Relaxed surfaces of Co2CuGe2 (Pnma)

Miller indices refer to the conventional cell with roughly a = 6.8 Å, b = 5.0 Å, c = 7.8 Å. A slab's termination, or an adsorbate's site, needn't be the most stable one. Unless it was free, the lattice is the bulk crystal's, which may come from another functional.

A (210) slab (32 Co, 16 Cu and 32 Ge atoms), relaxed in r2SCAN:
80
Lattice="7.7655 0 0 0 11.9978 0 0 0 25.2242" pbc="T T F"
Cu 1.008 5.357 7.651
Cu 2.874 11.356 7.651
Ge 3.167 4.451 7.922
Ge 0.715 10.45 7.922
Ge 2.919 1.674 8.053
Ge 0.964 7.673 8.053
Ge 6.795 4.25 8.425
Ge 4.854 10.249 8.425
Co 0.978 2.956 8.489
Co 2.905 8.955 8.489
Co 4.938 2.886 8.617
Co 6.71 8.885 8.617
Ge 6.841 1.394 8.724
Ge 4.807 7.393 8.724
Co 1.157 0.541 9.293
Cu 4.679 0.515 9.348
Co 2.726 6.54 9.293
Cu 6.969 6.514 9.348
Co 4.846 5.009 9.713
Co 6.803 11.008 9.713
Co 0.95 4.803 10.029
Co 2.932 10.802 10.029
Cu 2.952 3.277 10.082
Cu 0.931 9.276 10.082
Ge 0.795 2.565 10.848
Ge 3.088 8.564 10.848
Ge 4.998 2.431 11.044
Ge 6.65 8.43 11.044
Co 6.858 0.896 11.238
Co 2.947 1.022 11.234
Co 4.79 6.895 11.238
Co 0.936 7.021 11.234
Ge 2.769 5.353 11.444
Ge 1.114 11.352 11.444
Ge 7.046 5.279 11.568
Ge 4.603 11.277 11.568
Cu 4.918 4.576 12.257
Cu 6.73 10.575 12.257
Co 6.821 2.939 12.617
Co 2.936 3.049 12.605
Co 4.827 8.938 12.617
Co 0.946 9.048 12.605
Cu 1.037 1.409 12.967
Cu 2.846 7.408 12.967
Ge 3.169 0.711 13.649
Ge 0.714 6.71 13.649
Ge 6.653 0.633 13.779
Ge 4.995 6.632 13.779
Co 6.829 4.966 13.986
Co 2.975 5.09 13.986
Co 4.819 10.965 13.986
Co 0.908 11.089 13.986
Ge 1.113 3.556 14.176
Ge 2.77 9.555 14.176
Ge 4.676 3.421 14.375
Ge 6.972 9.42 14.375
Cu 6.833 2.713 15.141
Cu 4.815 8.712 15.141
Co 4.835 1.182 15.195
Co 6.814 7.181 15.195
Co 0.959 0.976 15.511
Co 2.923 6.975 15.511
Co 5.041 5.443 15.93
Cu 0.798 5.471 15.867
Co 6.607 11.442 15.93
Cu 3.085 11.47 15.867
Ge 2.958 4.593 16.501
Ge 0.925 10.592 16.501
Co 1.056 3.1 16.603
Co 2.826 9.099 16.603
Co 4.86 3.03 16.735
Co 6.788 9.029 16.735
Ge 2.912 1.734 16.795
Ge 0.971 7.733 16.795
Ge 6.803 4.312 17.171
Ge 4.845 10.311 17.171
Ge 7.048 1.536 17.299
Ge 4.6 7.535 17.299
Cu 4.89 0.628 17.574
Cu 6.758 6.627 17.574

A (013) slab (40 Co, 20 Cu and 40 Ge atoms), relaxed in r2SCAN:
100
Lattice="6.5729 0 0 0 16.9404 0 0 0 24.9663" pbc="T T F"
Co 5.038 2.254 7.344
Co 4.823 10.724 7.343
Ge 3.682 6.691 7.4
Ge 6.177 15.161 7.399
Cu 2.827 1.068 7.494
Cu 0.46 9.54 7.493
Ge 6.343 4.215 7.636
Ge 3.513 12.681 7.63
Ge 0.445 1.197 7.806
Ge 2.842 9.67 7.806
Co 1.794 5.419 7.86
Co 1.491 13.888 7.856
Cu 3.96 4.278 8.095
Cu 5.896 12.75 8.094
Co 4.996 0.006 8.202
Co 4.863 8.476 8.201
Ge 0.399 7.287 8.388
Ge 2.888 15.756 8.39
Co 1.748 3.036 8.761
Co 1.537 11.508 8.762
Ge 3.976 2.089 9.461
Co 4.927 6.243 9.474
Ge 5.882 10.559 9.46
Co 4.935 14.714 9.475
Co 1.774 0.893 9.836
Cu 0.479 5.01 9.841
Co 1.513 9.364 9.835
Cu 2.809 13.481 9.836
Ge 2.896 5.202 10.121
Ge 3.557 8.062 10.115
Ge 0.392 13.67 10.119
Ge 6.304 16.532 10.115
Co 4.929 4.015 10.548
Cu 5.931 8.292 10.524
Co 4.931 12.486 10.547
Cu 3.93 16.762 10.525
Ge 0.565 2.794 10.9
Co 1.508 7.068 10.938
Ge 2.723 11.265 10.899
Co 1.78 15.538 10.938
Co 5.02 1.793 11.746
Ge 5.853 6.08 11.746
Co 4.84 10.264 11.744
Ge 4.008 14.55 11.745
Cu 0.634 0.578 12.085
Co 1.543 4.903 12.139
Cu 2.653 9.048 12.084
Co 1.746 13.374 12.137
Ge 2.983 0.834 12.504
Ge 3.59 3.627 12.463
Ge 0.304 9.304 12.503
Ge 6.27 12.097 12.462
Co 4.829 8.028 12.828
Co 5.032 16.497 12.83
Cu 5.939 3.882 12.883
Cu 3.921 12.353 12.882
Co 1.554 2.667 13.222
Ge 2.567 6.85 13.221
Co 1.733 11.137 13.221
Ge 0.721 15.321 13.221
Co 4.794 5.862 14.029
Co 5.066 14.333 14.028
Ge 6.009 1.666 14.068
Ge 3.851 10.137 14.066
Co 1.645 0.444 14.419
Cu 2.644 4.639 14.443
Co 1.643 8.915 14.418
Cu 0.644 13.109 14.441
Ge 6.182 7.729 14.846
Ge 3.679 16.201 14.848
Ge 0.27 4.869 14.851
Ge 3.018 13.339 14.851
Co 4.8 3.567 15.131
Cu 3.766 7.921 15.126
Co 5.061 12.038 15.13
Cu 6.095 16.39 15.13
Ge 2.596 2.371 15.506
Co 1.641 6.687 15.492
Ge 0.69 10.842 15.505
Co 1.648 15.157 15.491
Co 4.823 1.423 16.205
Co 5.034 9.895 16.206
Ge 3.685 5.643 16.579
Ge 6.174 14.115 16.577
Co 1.577 4.454 16.765
Co 1.71 12.924 16.764
Cu 2.61 0.181 16.873
Cu 0.673 8.652 16.872
Co 5.081 7.512 17.106
Co 4.777 15.983 17.11
Ge 6.129 3.261 17.16
Ge 3.731 11.733 17.16
Ge 0.227 0.249 17.337
Ge 3.056 8.715 17.331
Cu 3.746 3.391 17.473
Cu 6.114 11.862 17.472
Co 1.536 2.206 17.624
Ge 0.395 6.24 17.566
Co 1.751 10.676 17.622
Ge 2.89 14.71 17.567

A (113) slab (40 Co, 20 Cu and 40 Ge atoms), relaxed in r2SCAN with the first 40 atoms held:
100
Lattice="8.2697 0 0 0.867 14.2653 0 0 0 24.854" pbc="T T F"
Cu 7.897 10.091 10.412
Ge 3.408 14.167 10.397
Co 5.92 2.54 10.494
Co 2.132 9.728 10.458
Ge 0.176 2.345 10.845
Cu 5.285 12.711 10.787
Co 3.308 5.334 11.136
Co 7.79 12.522 11.1
Ge 5.833 4.934 11.171
Ge 0.938 5.69 11.27
Ge 2.974 7.694 11.413
Co 0.604 8.05 11.547
Ge 6.349 8.45 11.512
Co 4.392 0.862 11.583
Ge 3.737 11.039 11.837
Cu 6.897 0.673 11.896
Co 1.78 3.656 12.225
Co 6.262 10.844 12.189
Cu 4.285 3.293 12.27
Ge 1.372 13.482 12.285
Co 7.356 6.382 12.629
Cu 4.852 6.745 12.584
Ge 8.632 10.821 12.569
Co 3.742 13.459 12.665
Cu 2.24 9.365 12.958
Ge 6.267 13.264 13.017
Ge 2.788 1.588 13.342
Co 0.263 1.988 13.307
Co 4.744 9.176 13.271
Ge 6.163 2.344 13.441
Ge 8.198 4.348 13.584
Co 5.828 4.704 13.718
Ge 3.303 5.104 13.683
Co 2.214 11.781 13.754
Ge 0.691 7.693 14.009
Cu 4.719 11.592 14.067
Co 7.005 0.31 14.396
Co 3.216 7.498 14.36
Cu 2.107 14.213 14.442
Ge 6.596 10.136 14.457
Ge 7.069 12.727 7.151
Ge 3.089 0.802 7.306
Co 5.403 0.653 7.452
Ge 0.823 3.354 7.509
Cu 4.539 7.217 7.621
Ge 6.649 6.282 7.813
Co 3.301 3.082 7.904
Cu 1.938 10.002 7.963
Co 7.816 10.67 7.955
Ge 5.579 3.044 8.092
Cu 2.511 13.419 8.187
Co 0.66 5.725 8.323
Cu 7.524 1.633 8.393
Ge 3.309 5.358 8.433
Ge 8.523 8.351 8.399
Co 5 13.188 8.39
Ge 3.955 9.129 8.869
Co 1.61 1.579 9.008
Co 6.254 8.645 9.052
Ge 5.844 11.009 9.09
Co 2.276 7.339 9.151
Co 7.338 4.138 9.295
Ge 1.079 11.866 9.304
Co 3.503 11.452 9.458
Ge 5.954 0.133 9.692
Cu 1.651 3.988 9.746
Co 4.822 6.948 10.044
Co 1.017 14.188 10.043
Ge 3.513 2.528 10.135
Cu 7.339 6.614 10.105
Cu 1.797 3.424 14.749
Ge 5.624 7.51 14.719
Co 4.315 3.09 14.81
Co 0.717 10.115 14.811
Cu 7.486 6.05 15.108
Ge 3.183 9.905 15.162
Co 6.501 12.851 15.396
Ge 8.925 12.438 15.549
Co 1.799 5.9 15.559
Co 6.86 2.699 15.703
Co 2.883 1.393 15.802
Co 7.526 8.459 15.846
Ge 4.16 13.295 15.763
Ge 5.182 0.909 15.985
Ge 5.828 4.68 16.421
Ge 0.614 1.687 16.455
Co 8.477 4.313 16.53
Cu 1.612 8.405 16.461
Co 5.004 11.115 16.464
Cu 7.493 10.885 16.667
Ge 3.558 6.994 16.762
Cu 7.199 0.036 16.891
Co 5.836 6.957 16.95
Co 2.188 13.633 16.899
Ge 2.488 3.757 17.04
Cu 4.598 2.821 17.232
Ge 8.314 6.684 17.345
Co 3.733 9.385 17.402
Ge 6.048 9.236 17.548
Ge 2.934 11.576 17.703

A (112) slab (32 Co, 16 Cu and 32 Ge atoms, net moment 1.3 μB), relaxed in r2SCAN with the first 32 atoms held:
80
Lattice="8.2697 0 0 -2.1786 11.133 0 0 0 25.1254" pbc="T T F"
Ge -1.674 9.702 11.028
Ge 0.691 7.218 11.065
Ge -0.071 3.855 11.301
Ge 3.303 4.616 11.251
Co 5.828 4.23 11.363
Co 3.216 7.096 11.448
Co 0.696 9.754 11.405
Co 0.263 1.486 11.489
Ge 2.788 1.101 11.602
Ge 6.163 1.862 11.552
Ge 5.586 7.148 11.825
Ge 3.221 9.631 11.787
Cu -0.806 5.796 12.491
Cu 1.806 3.152 12.635
Co 4.311 2.806 12.75
Co 1.699 5.671 12.834
Co -0.832 8.32 12.8
Co 7.005 0.053 12.885
Cu -0.939 10.839 13
Cu 1.673 8.196 13.144
Ge 5.915 4.36 13.847
Ge 3.551 6.844 13.81
Ge 0.258 1.758 14.033
Ge 5.153 0.996 14.083
Co 2.783 1.372 14.145
Co 0.171 4.237 14.23
Co 5.92 6.896 14.187
Co 3.308 9.761 14.272
Ge 0.938 10.137 14.334
Ge 5.833 9.375 14.384
Ge 2.541 4.29 14.607
Ge 0.176 6.773 14.57
Ge 4.216 0.194 6.877
Cu -0.749 8.532 6.891
Co 1.598 8.981 7.349
Co 4.494 5.652 7.408
Co -0.241 10.853 7.373
Cu 6.924 5.124 7.723
Ge 2.482 6.724 7.685
Ge 5.242 3.46 8.002
Cu 3.064 1.816 8.249
Ge 5.982 7.335 8.224
Ge 3.816 9.869 8.16
Co 5.732 1.205 8.432
Co 0.31 7.077 8.584
Co 6.181 9.797 8.612
Ge 0.476 1.144 8.67
Ge 0.755 4.609 8.65
Co 3.101 4.39 8.783
Ge 0.212 9.519 9.165
Co 7.207 2.799 9.365
Cu 2.327 8.365 9.601
Cu 4.764 5.979 9.844
Co 2.095 11.026 9.909
Co 1.707 2.873 10.037
Co -0.98 5.74 10.05
Co 4.706 8.519 10.131
Cu 4.319 2.541 10.174
Cu 4.721 11.103 10.255
Cu 4.437 2.946 15.223
Cu 7.054 0.342 15.382
Co 1.294 0.029 15.521
Co 4.418 5.455 15.528
Co 6.961 2.819 15.74
Co 1.814 8.408 15.777
Cu 4.298 8.011 15.926
Cu 6.843 5.275 16.117
Ge 2.898 1.627 16.656
Ge 0.536 4.003 16.671
Ge 3.256 10.114 16.725
Ge 2.701 6.427 16.842
Co 5.946 9.72 16.8
Co 2.802 4.06 16.903
Co 0.399 6.759 16.905
Co 5.351 1.38 16.954
Ge 6.314 7.366 16.996
Ge 0.019 9.203 17.01
Ge 5.227 3.85 17.343
Ge 7.728 1.318 17.511
Cu 1.454 0.155 17.944
